Relaxed structures: R-3 MgTiO3(0001) on R-3m Ca2AsI(0001)

3 cells of MgTiO3(0001) on 4 of Ca2AsI(0001), with [1-100] along [1-210]; the film is strained by +0.1% and +0.1% in the plane and +0.1% along its normal. The learned potential PET-MAD placed the film on the substrate, for up to three pairs of terminations. DFT then relaxed up to 6 Å on each side of the interface, with the rest of the substrate held and the rest of the film rigid, and the same atoms of each slab alone.

The interface (12 As, 24 Ca, 12 I, 24 Mg, 72 O and 24 Ti atoms), relaxed in r2SCAN+rVV10:
168
Lattice="-8.7439 0 0 4.372 -7.5725 0 0 0 56" pbc="T T F"
I 2.058 -6.387 7.256
I -0.128 -2.601 7.256
Ca 2.035 -3.876 9.27
Ca -0.151 -0.089 9.27
Ca 0.115 -7.511 9.461
Ca -2.071 -3.725 9.461
As -4.374 -5.052 10.689
As -6.56 -1.265 10.689
As -0.004 -5.055 10.948
As -2.19 -1.269 10.948
Ca -2.244 -6.346 12.215
Ca -4.43 -2.56 12.215
Ca 2.237 -6.284 12.297
Ca 0.051 -2.498 12.297
I -2.186 -3.786 14.506
I 2.186 -3.786 14.506
I -4.372 0 14.506
I 0 0 14.506
Ca -4.372 -5.048 16.765
Ca 0 -5.048 16.765
Ca -6.558 -1.262 16.765
Ca -2.186 -1.262 16.765
As -2.186 -6.31 18.208
As 2.186 -6.31 18.208
As -4.372 -2.524 18.208
As 0 -2.524 18.208
Ca -2.186 -3.786 19.651
Ca 2.186 -3.786 19.651
Ca -4.372 0 19.651
Ca 0 0 19.651
I -4.372 -5.048 21.91
I 0 -5.048 21.91
I -6.558 -1.262 21.91
I -2.186 -1.262 21.91
Ca 2.148 -6.332 24.147
Ca -0.038 -2.546 24.138
Ca -2.137 -6.284 24.207
Ca -4.326 -2.492 24.207
As -6.549 -3.775 25.499
As -8.728 0 25.5
As -2.185 -3.785 25.705
As -4.373 0 25.734
Ca -4.458 -5.101 26.953
Ca -6.651 -1.319 26.986
Ca 0.128 -4.976 27.136
Ca -2.061 -1.189 27.136
I 2.36 -6.213 29.131
I 0.062 -2.486 29.108
Mg -5.226 -5.617 31.847
Mg -0.816 -3.079 31.886
O 3.603 -7.453 32.32
O -2.471 -7.241 32.318
O 0.772 -7.157 32.32
O -0.786 -4.918 32.322
O 1.912 -4.722 32.321
O -3.646 -4.648 32.28
O -5.16 -2.424 32.316
O -2.438 -2.209 32.324
O 0.732 -2.12 32.388
Mg -5.198 -0.554 32.835
Ti -2.298 -5.608 33.106
Ti -6.65 -3.084 33.143
Ti -2.283 -0.557 33.122
Ti 0.66 -5.592 33.611
Ti -3.749 -3.115 33.593
Ti -8.142 -0.538 33.625
O -0.882 -6.431 34.425
O -6.641 -1.448 34.45
O -3.703 -1.368 34.426
O 2.002 -6.564 34.525
O -3.598 -6.45 34.525
O -2.372 -4.055 34.509
O 0.786 -3.936 34.539
O -5.257 -3.791 34.524
O -0.907 -1.256 34.536
Mg -5.2 -5.603 35.448
Mg -0.831 -3.082 35.443
Mg -5.196 -0.555 35.567
Mg -2.298 -5.603 35.996
Mg -6.652 -3.089 36.011
Mg -2.275 -0.545 36.006
O -2.205 -7.429 36.937
O 0.467 -7.282 36.937
O 3.629 -7.147 36.937
O 2.167 -4.905 36.937
O -3.905 -4.758 36.937
O -0.743 -4.622 36.937
O -2.205 -2.381 36.937
O 0.466 -2.234 36.937
O -5.115 -2.098 36.937
Ti 0.631 -5.603 37.742
Ti -3.741 -3.079 37.742
Ti -8.113 -0.555 37.742
Ti -5.199 -5.603 38.352
Ti -0.827 -3.079 38.352
Ti -5.199 -0.555 38.352
O -3.827 -6.584 39.157
O -0.664 -6.448 39.157
O 2.01 -6.3 39.157
O 0.545 -4.06 39.157
O -5.036 -3.924 39.157
O -2.362 -3.776 39.157
O -3.827 -1.536 39.157
O -0.664 -1.4 39.157
O -6.734 -1.252 39.157
Mg -2.285 -5.603 40.053
Mg -6.657 -3.079 40.053
Mg -2.285 -0.555 40.053
Mg 0.63 -5.603 40.644
Mg -3.742 -3.079 40.644
Mg -8.114 -0.555 40.644
O 0.709 -7.429 41.541
O 3.381 -7.282 41.541
O -2.2 -7.147 41.542
O -3.663 -4.905 41.541
O -0.991 -4.758 41.541
O 2.172 -4.622 41.542
O 0.709 -2.381 41.541
O -5.363 -2.234 41.541
O -2.2 -2.098 41.542
Ti -5.199 -5.603 42.346
Ti -0.827 -3.079 42.346
Ti -5.199 -0.555 42.346
Ti -2.284 -5.603 42.957
Ti -6.656 -3.079 42.957
Ti -2.284 -0.555 42.957
O -0.912 -6.584 43.761
O 2.251 -6.448 43.761
O -3.82 -6.3 43.761
O -5.284 -4.06 43.761
O -2.121 -3.924 43.761
O 0.552 -3.776 43.761
O -0.912 -1.536 43.761
O -6.493 -1.4 43.761
O -3.82 -1.252 43.761
Mg 0.63 -5.602 44.684
Mg -3.742 -3.077 44.684
Mg -8.114 -0.553 44.684
Mg -5.199 -5.601 45.226
Mg -0.827 -3.077 45.226
Mg -5.199 -0.553 45.226
O 3.607 -7.406 46.177
O -2.419 -7.276 46.176
O 0.704 -7.172 46.176
O -0.765 -4.882 46.177
O 1.953 -4.752 46.176
O -3.667 -4.648 46.176
O -5.136 -2.358 46.177
O -2.419 -2.228 46.176
O 0.705 -2.124 46.176
Ti -2.285 -5.602 47.038
Ti -6.657 -3.078 47.038
Ti -2.285 -0.554 47.038
Ti 0.629 -5.601 47.55
Ti -3.743 -3.077 47.55
Ti -8.115 -0.553 47.55
O 1.955 -6.576 48.37
O -3.559 -6.491 48.371
O -0.875 -6.262 48.372
O -2.417 -4.051 48.37
O 0.813 -3.967 48.371
O -5.247 -3.738 48.372
O -6.789 -1.527 48.37
O -3.559 -1.443 48.371
O -0.875 -1.214 48.372
Mg -5.199 -5.603 48.699
Mg -0.827 -3.079 48.699
Mg -5.199 -0.554 48.699

The strained slab of R-3 MgTiO3(0001) alone (24 Mg, 72 O and 24 Ti atoms), relaxed in r2SCAN+rVV10:
120
Lattice="-8.7439 0 0 4.372 -7.5725 0 0 0 30.24" pbc="T T F"
Mg -5.195 -5.602 6.819
Mg -0.823 -3.078 6.818
Mg -5.195 -0.554 6.816
O 3.595 -7.467 7.094
O -2.461 -7.235 7.094
O 0.768 -7.154 7.093
O -0.777 -4.943 7.095
O 1.911 -4.71 7.094
O -3.604 -4.63 7.094
O -5.148 -2.418 7.094
O -2.461 -2.187 7.095
O 0.768 -2.106 7.094
Ti -2.281 -5.603 7.922
Ti -6.652 -3.078 7.922
Ti -2.281 -0.553 7.922
Ti 0.633 -5.602 8.415
Ti -3.737 -3.078 8.415
Ti -8.11 -0.555 8.415
O 2.018 -6.557 9.29
O -3.603 -6.451 9.29
O -0.885 -6.323 9.291
O -2.354 -4.033 9.291
O 0.769 -3.927 9.291
O -5.257 -3.799 9.29
O -6.726 -1.509 9.291
O -3.603 -1.402 9.291
O -0.885 -1.275 9.291
Mg -5.195 -5.602 10.243
Mg -0.823 -3.078 10.244
Mg -5.195 -0.554 10.243
Mg -2.281 -5.602 10.793
Mg -6.652 -3.078 10.793
Mg -2.281 -0.554 10.793
O -2.201 -7.428 11.71
O 0.47 -7.281 11.711
O 3.633 -7.145 11.711
O 2.171 -4.904 11.71
O -3.902 -4.756 11.711
O -0.739 -4.621 11.711
O -2.201 -2.38 11.71
O 0.471 -2.232 11.711
O -5.111 -2.097 11.711
Ti 0.635 -5.602 12.515
Ti -3.737 -3.078 12.515
Ti -8.109 -0.554 12.515
Ti -5.195 -5.601 13.126
Ti -0.823 -3.077 13.126
Ti -5.195 -0.553 13.126
O -3.823 -6.583 13.93
O -0.66 -6.446 13.93
O 2.014 -6.299 13.93
O 0.549 -4.058 13.93
O -5.032 -3.922 13.93
O -2.358 -3.775 13.93
O -3.823 -1.534 13.93
O -0.66 -1.398 13.93
O -6.73 -1.251 13.93
Mg -2.281 -5.601 14.827
Mg -6.653 -3.077 14.827
Mg -2.281 -0.553 14.827
Mg 0.634 -5.602 15.418
Mg -3.738 -3.078 15.418
Mg -8.11 -0.553 15.418
O 0.713 -7.428 16.314
O 3.385 -7.281 16.315
O -2.196 -7.145 16.315
O -3.659 -4.904 16.314
O -0.987 -4.756 16.315
O 2.176 -4.621 16.315
O 0.713 -2.38 16.314
O -5.359 -2.232 16.315
O -2.196 -2.097 16.315
Ti -5.195 -5.602 17.119
Ti -0.823 -3.078 17.119
Ti -5.195 -0.554 17.119
Ti -2.28 -5.601 17.73
Ti -6.652 -3.077 17.73
Ti -2.28 -0.553 17.73
O -0.908 -6.583 18.534
O 2.255 -6.446 18.535
O -3.816 -6.299 18.534
O -5.28 -4.058 18.534
O -2.117 -3.922 18.535
O 0.556 -3.775 18.534
O -0.908 -1.534 18.534
O -6.489 -1.398 18.535
O -3.816 -1.251 18.534
Mg 0.634 -5.6 19.457
Mg -3.738 -3.076 19.457
Mg -8.11 -0.552 19.457
Mg -5.195 -5.6 19.999
Mg -0.823 -3.076 19.999
Mg -5.195 -0.552 19.999
O -2.415 -7.275 20.949
O 0.708 -7.171 20.949
O 1.957 -4.751 20.949
O -3.664 -4.646 20.949
O -2.415 -2.226 20.949
O 0.709 -2.122 20.949
O 3.611 -7.404 20.95
O -0.761 -4.88 20.95
O -5.133 -2.356 20.95
Ti -2.281 -5.601 21.812
Ti -6.653 -3.076 21.812
Ti -2.281 -0.552 21.812
Ti 0.633 -5.6 22.324
Ti -3.739 -3.075 22.324
Ti -8.111 -0.551 22.324
O 1.959 -6.574 23.144
O -3.555 -6.49 23.145
O -0.871 -6.261 23.145
O -2.413 -4.05 23.144
O 0.817 -3.966 23.145
O -5.243 -3.737 23.145
O -6.785 -1.526 23.144
O -3.555 -1.442 23.145
O -0.871 -1.212 23.145
Mg -5.195 -5.601 23.472
Mg -0.823 -3.077 23.472
Mg -5.195 -0.553 23.472
